Relaxed structures from a DFT study of P on Ge's site at the Lomer edge dislocation in Ge (Fd-3m)

They can include metastable forms and reference structures, such as a clean host or a free molecule. Learned potentials proposed many of the starting structures, and made any amorphous part.

The defect in the dipole's cell (Ge559P, charge +1), relaxed in r2SCAN:
560
Lattice="19.962 -20.1924 -2.0262 19.9653 20.1924 1.9898 0 0 16.0607" pbc="T T T"
Ge 20.023 -18.037 -0.018
Ge 22.137 -16.592 -0.021
Ge 18.141 -16.544 -0.017
Ge 20.487 -12.272 -0.019
Ge 24.498 -12.272 -0.024
Ge 16.581 -12.21 -0.014
Ge 12.657 -12.075 -0.012
Ge 10.642 -10.756 -0.01
Ge 14.662 -10.757 -0.014
Ge 18.557 -10.794 -0.016
Ge 22.497 -10.821 -0.022
Ge 26.567 -10.848 -0.026
Ge 8.648 -6.771 -0.008
Ge 12.641 -6.768 -0.012
Ge 16.517 -6.606 -0.014
Ge 20.39 -6.493 -0.019
Ge 24.423 -6.453 -0.024
Ge 28.555 -6.308 -0.027
Ge 32.661 -6.308 -0.03
Ge 10.643 -5.472 -0.01
Ge 6.783 -5.264 -0.008
Ge 14.506 -5.262 -0.012
Ge 18.353 -5.056 -0.017
Ge 22.331 -5.035 -0.021
Ge 26.397 -4.959 -0.026
Ge 34.817 -4.957 -0.033
Ge 30.608 -4.777 -0.03
Ge 9.399 -1.31 -0.009
Ge 11.891 -1.31 -0.01
Ge 5.637 -0.822 -0.004
Ge 15.652 -0.82 -0.016
Ge 1.607 -0.748 -0.001
Ge 19.686 -0.747 -0.018
Ge 23.727 -0.696 -0.021
Ge 37.502 -0.698 -0.036
Ge 27.833 -0.564 -0.022
Ge 33.411 -0.54 -0.006
Ge 19.686 -19.445 1.992
Ge 22.33 -15.159 1.987
Ge 18.352 -15.135 1.992
Ge 20.391 -13.699 1.987
Ge 24.422 -13.739 1.983
Ge 16.509 -13.594 1.982
Ge 10.645 -9.422 1.998
Ge 14.66 -9.42 1.995
Ge 18.555 -9.4 1.992
Ge 22.496 -9.369 1.986
Ge 26.568 -9.344 1.982
Ge 30.607 -9.335 1.979
Ge 8.631 -8.101 1.999
Ge 12.656 -8.098 1.996
Ge 16.586 -7.977 1.993
Ge 20.485 -7.921 1.989
Ge 24.498 -7.92 1.984
Ge 28.581 -7.827 1.98
Ge 10.645 -4.171 1.998
Ge 6.872 -3.903 2
Ge 14.42 -3.902 1.996
Ge 18.17 -3.639 1.99
Ge 22.151 -3.602 1.987
Ge 26.265 -3.498 1.982
Ge 34.959 -3.499 1.976
Ge 30.608 -3.245 1.979
Ge 8.872 -2.597 1.998
Ge 12.417 -2.598 1.998
Ge 5.194 -2.219 2.003
Ge 16.096 -2.216 1.992
Ge 20.047 -2.154 1.99
Ge 24.068 -2.113 1.987
Ge 37.153 -2.113 1.972
Ge 28.243 -1.979 1.983
Ge 32.982 -1.982 1.976
Ge 8.271 1.972 2.001
Ge 13.015 1.972 1.994
Ge 4.095 2.112 2.005
Ge 17.188 2.113 1.99
Ge 21.211 2.155 1.987
Ge 25.165 2.216 1.985
Ge 36.032 2.205 1.975
Ge 28.83 2.603 1.979
P 32.346 2.617 1.978
Ge 10.642 3.242 1.998
Ge 6.296 3.496 2.001
Ge 14.986 3.497 1.994
Ge 19.103 3.602 1.99
Ge 23.088 3.642 1.987
Ge 26.829 3.919 1.981
Ge 34.334 3.883 1.978
Ge 30.621 4.159 1.978
Ge 8.619 7.827 1.999
Ge 12.671 7.828 1.996
Ge 16.754 7.922 1.993
Ge 20.766 7.922 1.988
Ge 24.667 7.982 1.983
Ge 28.601 8.106 1.981
Ge 10.644 9.335 1.998
Ge 14.684 9.345 1.995
Ge 18.754 9.372 1.991
Ge 22.694 9.401 1.985
Ge 26.593 9.425 1.983
Ge 24.739 13.583 1.984
Ge 16.831 13.741 1.993
Ge 20.863 13.7 1.989
Ge 22.902 15.133 1.987
Ge 18.922 15.158 1.99
Ge 20.052 -18.038 3.999
Ge 22.155 -16.591 3.995
Ge 18.177 -16.55 4
Ge 20.486 -12.273 3.996
Ge 24.498 -12.272 3.991
Ge 16.576 -12.22 3.996
Ge 12.657 -12.078 4.01
Ge 10.642 -10.759 4.005
Ge 14.662 -10.761 4.001
Ge 18.552 -10.8 3.995
Ge 22.496 -10.822 3.992
Ge 26.567 -10.848 3.989
Ge 8.648 -6.771 4.007
Ge 12.641 -6.769 4.004
Ge 16.517 -6.607 4.001
Ge 20.39 -6.493 3.995
Ge 24.423 -6.453 3.991
Ge 28.555 -6.308 3.988
Ge 32.661 -6.309 3.985
Ge 10.643 -5.472 4.005
Ge 6.783 -5.264 4.007
Ge 14.506 -5.263 4.003
Ge 18.353 -5.056 3.998
Ge 22.331 -5.036 3.994
Ge 26.397 -4.959 3.991
Ge 34.817 -4.957 3.984
Ge 30.608 -4.777 3.988
Ge 9.399 -1.31 4.006
Ge 11.891 -1.31 4.005
Ge 5.637 -0.822 4.011
Ge 15.652 -0.82 3.999
Ge 1.608 -0.748 4.013
Ge 19.686 -0.747 3.998
Ge 23.728 -0.697 3.994
Ge 37.502 -0.698 3.98
Ge 27.833 -0.563 3.988
Ge 33.411 -0.54 3.958
Ge 7.865 0.556 4.009
Ge 13.424 0.557 4.002
Ge 3.761 0.694 4.014
Ge 17.529 0.696 3.998
Ge 21.57 0.748 3.995
Ge 25.604 0.822 3.995
Ge 35.63 0.822 3.99
Ge 29.352 1.323 3.981
Ge 31.856 1.33 3.958
Ge 10.645 4.777 4.006
Ge 6.433 4.958 4.009
Ge 14.856 4.958 4.002
Ge 18.921 5.036 3.997
Ge 22.9 5.059 3.994
Ge 26.745 5.269 3.994
Ge 34.448 5.261 3.992
Ge 30.633 5.469 3.997
Ge 8.592 6.308 4.006
Ge 12.696 6.309 4.004
Ge 16.828 6.454 4
Ge 20.86 6.495 3.996
Ge 24.733 6.613 3.991
Ge 28.62 6.759 3.976
Ge 32.609 6.792 3.988
Ge 14.686 10.849 4.003
Ge 18.756 10.824 3.999
Ge 22.697 10.795 3.993
Ge 26.596 10.765 3.99
Ge 24.67 12.211 3.991
Ge 16.753 12.274 4.001
Ge 20.767 12.273 3.996
Ge 12.671 12.365 4.004
Ge 19.107 16.591 3.998
Ge 23.087 16.55 3.995
Ge 21.21 18.036 3.995
Ge 19.689 -19.445 6.006
Ge 22.336 -15.157 6.003
Ge 18.357 -15.131 6.007
Ge 20.395 -13.698 6.004
Ge 24.425 -13.738 5.999
Ge 16.519 -13.582 6.01
Ge 10.644 -9.425 6.013
Ge 14.661 -9.422 6.009
Ge 18.554 -9.403 6.004
Ge 22.496 -9.37 6
Ge 26.568 -9.343 5.997
Ge 30.608 -9.334 5.994
Ge 8.631 -8.102 6.014
Ge 12.656 -8.101 6.01
Ge 16.586 -7.978 6.008
Ge 20.483 -7.923 6.002
Ge 24.498 -7.92 5.999
Ge 28.581 -7.827 5.996
Ge 10.644 -4.172 6.013
Ge 6.871 -3.904 6.015
Ge 14.419 -3.903 6.011
Ge 18.169 -3.64 6.005
Ge 22.15 -3.602 6.002
Ge 26.264 -3.495 5.996
Ge 34.944 -3.48 5.981
Ge 30.605 -3.236 5.992
Ge 8.872 -2.597 6.013
Ge 12.416 -2.599 6.013
Ge 5.193 -2.219 6.018
Ge 16.096 -2.217 6.007
Ge 20.046 -2.155 6.005
Ge 24.066 -2.113 6.003
Ge 37.15 -2.11 5.988
Ge 28.238 -1.972 6
Ge 32.967 -1.947 5.983
Ge 8.276 1.972 6.016
Ge 13.015 1.972 6.01
Ge 4.107 2.112 6.021
Ge 17.185 2.113 6.006
Ge 21.205 2.155 6.002
Ge 25.154 2.218 6.002
Ge 36.072 2.221 5.996
Ge 28.839 2.604 6
Ge 32.389 2.616 5.988
Ge 10.644 3.241 6.013
Ge 6.304 3.496 6.017
Ge 14.985 3.497 6.01
Ge 19.1 3.603 6.005
Ge 23.081 3.643 6.003
Ge 26.83 3.903 5.997
Ge 34.395 3.906 6.001
Ge 30.609 4.177 6.007
Ge 8.619 7.827 6.014
Ge 12.671 7.828 6.012
Ge 16.754 7.921 6.008
Ge 20.767 7.922 6.003
Ge 24.669 7.981 6
Ge 28.607 8.093 5.989
Ge 10.645 9.335 6.013
Ge 14.684 9.345 6.01
Ge 18.755 9.372 6.007
Ge 22.696 9.401 6
Ge 26.6 9.417 5.992
Ge 24.74 13.582 5.999
Ge 16.831 13.741 6.009
Ge 20.863 13.7 6.004
Ge 22.902 15.133 6.002
Ge 18.922 15.158 6.006
Ge 20.052 -18.036 8.012
Ge 22.156 -16.591 8.009
Ge 18.176 -16.55 8.013
Ge 20.489 -12.271 8.012
Ge 24.5 -12.271 8.007
Ge 16.586 -12.209 8.016
Ge 12.658 -12.081 8.018
Ge 10.643 -10.761 8.02
Ge 14.663 -10.761 8.017
Ge 18.559 -10.793 8.015
Ge 22.498 -10.821 8.008
Ge 26.569 -10.847 8.005
Ge 8.647 -6.773 8.022
Ge 12.641 -6.771 8.018
Ge 16.517 -6.608 8.016
Ge 20.388 -6.496 8.011
Ge 24.423 -6.453 8.006
Ge 28.555 -6.306 8.002
Ge 32.659 -6.304 8
Ge 10.643 -5.474 8.021
Ge 6.783 -5.265 8.022
Ge 14.505 -5.264 8.018
Ge 18.352 -5.057 8.013
Ge 22.33 -5.037 8.01
Ge 26.396 -4.957 8.005
Ge 34.812 -4.946 7.993
Ge 30.607 -4.773 8.001
Ge 9.399 -1.31 8.021
Ge 11.891 -1.31 8.02
Ge 5.639 -0.822 8.026
Ge 15.651 -0.82 8.014
Ge 1.61 -0.748 8.028
Ge 19.682 -0.747 8.013
Ge 23.721 -0.696 8.01
Ge 37.499 -0.693 7.995
Ge 27.823 -0.556 8.006
Ge 33.395 -0.551 8
Ge 7.866 0.556 8.024
Ge 13.423 0.557 8.017
Ge 3.764 0.694 8.028
Ge 17.526 0.696 8.013
Ge 21.565 0.748 8.01
Ge 25.596 0.821 8.009
Ge 35.623 0.823 8
Ge 29.361 1.307 8.004
Ge 31.852 1.305 7.994
Ge 10.646 4.777 8.021
Ge 6.436 4.959 8.024
Ge 14.855 4.959 8.017
Ge 18.919 5.036 8.013
Ge 22.898 5.06 8.01
Ge 26.747 5.266 8.006
Ge 34.472 5.271 8.006
Ge 30.611 5.483 8.01
Ge 8.594 6.309 8.022
Ge 12.696 6.309 8.019
Ge 16.827 6.455 8.016
Ge 20.859 6.495 8.012
Ge 24.735 6.609 8.006
Ge 28.61 6.773 8.005
Ge 32.609 6.778 8.003
Ge 14.685 10.85 8.018
Ge 18.756 10.825 8.015
Ge 22.697 10.794 8.008
Ge 26.598 10.76 8.002
Ge 24.672 12.208 8.004
Ge 16.753 12.275 8.016
Ge 20.767 12.273 8.011
Ge 12.671 12.366 8.02
Ge 23.087 16.55 8.01
Ge 19.104 16.593 8.013
Ge 21.209 18.037 8.011
Ge 19.688 -19.445 10.019
Ge 22.335 -15.157 10.017
Ge 18.357 -15.131 10.019
Ge 20.395 -13.698 10.018
Ge 24.425 -13.738 10.014
Ge 16.52 -13.582 10.024
Ge 10.643 -9.424 10.027
Ge 14.661 -9.421 10.024
Ge 18.553 -9.403 10.026
Ge 22.497 -9.369 10.016
Ge 26.568 -9.342 10.013
Ge 30.608 -9.333 10.01
Ge 8.63 -8.102 10.03
Ge 12.656 -8.101 10.027
Ge 16.586 -7.978 10.024
Ge 20.483 -7.923 10.022
Ge 24.498 -7.919 10.014
Ge 28.582 -7.824 10.011
Ge 10.644 -4.172 10.028
Ge 6.871 -3.904 10.03
Ge 14.419 -3.903 10.026
Ge 18.168 -3.64 10.02
Ge 22.149 -3.602 10.017
Ge 26.263 -3.495 10.013
Ge 34.951 -3.49 10.006
Ge 30.605 -3.237 10.009
Ge 8.872 -2.597 10.028
Ge 12.416 -2.599 10.028
Ge 5.194 -2.219 10.033
Ge 16.095 -2.217 10.022
Ge 20.045 -2.155 10.02
Ge 24.064 -2.113 10.017
Ge 37.15 -2.111 10.002
Ge 28.234 -1.971 10.013
Ge 32.976 -1.971 10.006
Ge 8.276 1.972 10.031
Ge 13.015 1.972 10.025
Ge 4.109 2.112 10.036
Ge 17.184 2.113 10.021
Ge 21.203 2.156 10.017
Ge 25.152 2.219 10.015
Ge 36.068 2.223 10.005
Ge 28.836 2.601 10.01
Ge 32.382 2.602 10.01
Ge 10.644 3.241 10.028
Ge 6.305 3.496 10.032
Ge 14.985 3.497 10.025
Ge 19.098 3.603 10.021
Ge 23.079 3.642 10.017
Ge 26.83 3.902 10.012
Ge 34.386 3.902 10.008
Ge 30.609 4.172 10.009
Ge 8.62 7.828 10.03
Ge 12.672 7.829 10.027
Ge 16.754 7.922 10.024
Ge 20.765 7.923 10.019
Ge 24.668 7.98 10.014
Ge 28.597 8.106 10.012
Ge 10.645 9.337 10.029
Ge 14.683 9.346 10.026
Ge 18.753 9.374 10.023
Ge 22.695 9.4 10.016
Ge 26.592 9.426 10.013
Ge 24.741 13.578 10.013
Ge 16.827 13.748 10.02
Ge 20.862 13.701 10.019
Ge 22.903 15.131 10.017
Ge 18.921 15.16 10.02
Ge 20.052 -18.038 12.026
Ge 18.177 -16.55 12.025
Ge 22.154 -16.591 12.024
Ge 20.485 -12.272 12.027
Ge 24.498 -12.271 12.022
Ge 16.575 -12.221 12.038
Ge 12.656 -12.077 12.026
Ge 10.642 -10.759 12.036
Ge 14.662 -10.76 12.032
Ge 18.551 -10.8 12.035
Ge 22.496 -10.821 12.024
Ge 26.567 -10.848 12.02
Ge 8.647 -6.771 12.037
Ge 12.641 -6.769 12.033
Ge 16.517 -6.607 12.032
Ge 20.39 -6.493 12.027
Ge 24.423 -6.452 12.022
Ge 28.556 -6.305 12.019
Ge 32.659 -6.304 12.017
Ge 10.643 -5.472 12.036
Ge 6.783 -5.264 12.038
Ge 14.505 -5.263 12.034
Ge 18.352 -5.056 12.029
Ge 22.331 -5.035 12.025
Ge 26.397 -4.956 12.021
Ge 34.811 -4.946 12.019
Ge 30.608 -4.772 12.017
Ge 9.399 -1.311 12.036
Ge 11.891 -1.31 12.035
Ge 5.639 -0.822 12.041
Ge 15.651 -0.82 12.03
Ge 1.609 -0.748 12.043
Ge 19.682 -0.747 12.028
Ge 23.721 -0.696 12.024
Ge 37.498 -0.693 12.009
Ge 27.823 -0.556 12.021
Ge 33.395 -0.551 12.012
Ge 7.866 0.556 12.039
Ge 13.423 0.557 12.032
Ge 3.763 0.694 12.043
Ge 17.526 0.696 12.028
Ge 21.565 0.748 12.024
Ge 25.596 0.821 12.022
Ge 35.623 0.823 12.009
Ge 29.361 1.307 12.016
Ge 31.852 1.305 12.026
Ge 10.645 4.777 12.036
Ge 6.436 4.959 12.039
Ge 14.855 4.959 12.032
Ge 18.919 5.037 12.028
Ge 22.898 5.06 12.024
Ge 26.747 5.266 12.018
Ge 34.472 5.272 12.009
Ge 30.611 5.483 12.009
Ge 8.594 6.309 12.037
Ge 12.696 6.309 12.034
Ge 16.827 6.455 12.031
Ge 20.859 6.495 12.027
Ge 24.734 6.609 12.021
Ge 28.61 6.773 12.019
Ge 32.609 6.778 12.013
Ge 18.753 10.829 12.03
Ge 22.696 10.795 12.023
Ge 26.597 10.761 12.025
Ge 14.684 10.852 12.033
Ge 24.671 12.209 12.024
Ge 16.749 12.282 12.031
Ge 20.766 12.274 12.026
Ge 12.67 12.369 12.034
Ge 23.087 16.549 12.025
Ge 19.105 16.593 12.029
Ge 21.21 18.036 12.025
Ge 19.685 -19.445 14.034
Ge 22.33 -15.159 14.033
Ge 18.352 -15.135 14.034
Ge 20.391 -13.699 14.035
Ge 24.421 -13.739 14.03
Ge 10.644 -9.422 14.042
Ge 14.66 -9.42 14.039
Ge 18.555 -9.399 14.038
Ge 22.496 -9.369 14.031
Ge 26.568 -9.343 14.028
Ge 30.607 -9.334 14.025
Ge 8.63 -8.1 14.045
Ge 12.656 -8.098 14.041
Ge 16.586 -7.976 14.039
Ge 20.485 -7.92 14.035
Ge 24.498 -7.92 14.029
Ge 28.581 -7.827 14.026
Ge 10.644 -4.171 14.043
Ge 6.871 -3.903 14.045
Ge 14.419 -3.902 14.041
Ge 18.169 -3.639 14.036
Ge 22.15 -3.601 14.032
Ge 26.264 -3.495 14.029
Ge 34.944 -3.48 14.032
Ge 30.605 -3.236 14.027
Ge 8.872 -2.596 14.044
Ge 12.416 -2.598 14.043
Ge 5.193 -2.218 14.049
Ge 16.096 -2.216 14.038
Ge 20.046 -2.154 14.035
Ge 24.066 -2.113 14.032
Ge 37.15 -2.11 14.017
Ge 28.238 -1.972 14.026
Ge 32.967 -1.946 14.029
Ge 8.275 1.971 14.047
Ge 13.015 1.972 14.04
Ge 17.185 2.113 14.036
Ge 21.205 2.155 14.032
Ge 25.154 2.217 14.029
Ge 36.071 2.221 14.014
Ge 28.838 2.604 14.019
Ge 32.388 2.617 14.031
Ge 10.644 3.241 14.043
Ge 6.304 3.496 14.046
Ge 14.985 3.497 14.04
Ge 19.099 3.602 14.036
Ge 23.08 3.643 14.032
Ge 26.83 3.903 14.026
Ge 34.395 3.907 14.014
Ge 30.608 4.177 14.012
Ge 8.619 7.828 14.045
Ge 12.671 7.828 14.042
Ge 16.754 7.922 14.038
Ge 20.766 7.923 14.033
Ge 24.668 7.982 14.028
Ge 28.606 8.094 14.033
Ge 10.645 9.336 14.043
Ge 14.683 9.346 14.04
Ge 18.753 9.374 14.036
Ge 22.695 9.401 14.03
Ge 26.599 9.418 14.034
Ge 24.739 13.583 14.03
Ge 16.826 13.749 14.043
Ge 20.862 13.701 14.035
Ge 22.901 15.134 14.033
Ge 18.921 15.16 14.036
Ge 16.508 -13.595 14.052
Ge 4.107 2.112 14.05
Ge 13.423 0.557 16.047
Ge 17.529 0.696 16.043
Ge 21.57 0.748 16.04
Ge 25.604 0.822 16.036
Ge 35.63 0.822 16.019
Ge 29.352 1.322 16.038
Ge 14.855 4.959 16.047
Ge 18.921 5.036 16.043
Ge 22.899 5.059 16.039
Ge 26.744 5.269 16.03
Ge 34.446 5.261 16.023
Ge 30.632 5.471 16.021
Ge 12.696 6.309 16.049
Ge 16.828 6.455 16.046
Ge 20.86 6.495 16.042
Ge 24.732 6.613 16.036
Ge 28.619 6.76 16.047
Ge 32.608 6.793 16.028
Ge 18.756 10.825 16.044
Ge 22.696 10.795 16.038
Ge 26.595 10.765 16.036
Ge 14.685 10.85 16.048
Ge 24.67 12.212 16.037
Ge 16.753 12.275 16.046
Ge 20.766 12.274 16.041
Ge 12.67 12.366 16.049
Ge 19.104 16.593 16.044
Ge 23.086 16.551 16.041
Ge 21.208 18.038 16.041
Ge 7.865 0.556 16.054
Ge 3.761 0.694 16.058
Ge 31.856 1.331 16.06
Ge 10.644 4.777 16.051
Ge 6.433 4.958 16.055
Ge 8.591 6.308 16.053
